Relaxed crystal structures

CdGa2S4 (I-4), relaxed in r2SCANh:
{"group": "I-4", "cell": {"a": 5.594, "c": 10.189}, "sites": [["Cd", "2a", 0, 0, 0], ["Ga", "2b", 0, 0, 0.5], ["Ga", "2c", 0, 0.5, 0.25], ["S", "8g", 0.2662, 0.2735, 0.1351]]}

CdGa2Se4 (I-4), relaxed in r2SCANh:
{"group": "I-4", "cell": {"a": 5.805, "c": 10.794}, "sites": [["Cd", "2a", 0, 0, 0], ["Ga", "2b", 0, 0, 0.5], ["Ga", "2c", 0, 0.5, 0.25], ["Se", "8g", 0.2715, 0.2641, 0.1374]]}

CdGaAlS4 (I-4), relaxed in r2SCANh:
{"group": "I-4", "cell": {"a": 5.596, "c": 10.141}, "sites": [["Cd", "2a", 0, 0, 0], ["Ga", "2b", 0, 0, 0.5], ["Al", "2c", 0, 0.5, 0.25], ["S", "8g", 0.2635, 0.2766, 0.1357]]}

LiCd2GaS4 (I-4), relaxed in r2SCANh:
{"group": "I-4", "cell": {"a": 5.629, "c": 11.285}, "sites": [["Cd", "2a", 0, 0, 0], ["Ga", "2b", 0, 0, 0.5], ["Li", "2c", 0, 0.5, 0.25], ["Cd", "2d", 0, 0.5, 0.75], ["S", "8g", 0.2606, 0.2798, 0.1211]]}

Cd4Ga3Al5S16 (I-4), relaxed in r2SCANh:
{"group": "I-4", "cell": {"a": 7.911, "c": 20.344}, "sites": [["Al", "2a", 0, 0, 0], ["Ga", "2b", 0, 0, 0.5], ["Ga", "2c", 0, 0.5, 0.25], ["Ga", "2d", 0, 0.5, 0.75], ["Cd", "8g", 0.2498, 0.7504, 0.1248], ["Al", "8g", 0.25, 0.25, 0.1249], ["S", "8g", 0.0221, 0.7583, 0.9419], ["S", "8g", 0.0214, 0.7554, 0.4416], ["S", "8g", 0.0216, 0.2554, 0.1916], ["S", "8g", 0.5213, 0.7556, 0.1914]]}

CdGa2Te4 (I-4), relaxed in r2SCANh:
{"group": "I-4", "cell": {"a": 6.219, "c": 11.823}, "sites": [["Cd", "2a", 0, 0, 0], ["Ga", "2b", 0, 0, 0.5], ["Ga", "2c", 0, 0.5, 0.25], ["Te", "8g", 0.2726, 0.2565, 0.1371]]}

Cd4Ga3Al5S16 (I-4), relaxed in r2SCANh:
{"group": "I-4", "cell": {"a": 7.915, "c": 20.278}, "sites": [["Al", "2a", 0, 0, 0], ["Ga", "2b", 0, 0, 0.5], ["Ga", "2c", 0, 0.5, 0.25], ["Ga", "2d", 0, 0.5, 0.75], ["Cd", "4e", 0, 0, 0.2501], ["Cd", "4f", 0, 0.5, 0.0002], ["Al", "8g", 0.7499, 0.2503, 0.125], ["S", "8g", 0.7715, 0.0088, 0.0667], ["S", "8g", 0.7701, 0.0058, 0.568], ["S", "8g", 0.7699, 0.5064, 0.3178], ["S", "8g", 0.2699, 0.0063, 0.3179]]}

Cd4Ga3Al5S16 (R-3m), relaxed in r2SCANh:
{"group": "R-3m", "cell": {"a": 7.303, "c": 35.747}, "sites": [["Ga", "9e", 0.5, 0, 0], ["Al", "9d", 0.5, 0, 0.5], ["Al", "6c", 0, 0, 0.2496], ["Cd", "6c", 0, 0, 0.063], ["Cd", "6c", 0, 0, 0.562], ["S", "6c", 0, 0, 0.1325], ["S", "6c", 0, 0, 0.6316], ["S", "18h", 0.8145, 0.1855, 0.0403], ["S", "18h", 0.8141, 0.1859, 0.5391]]}
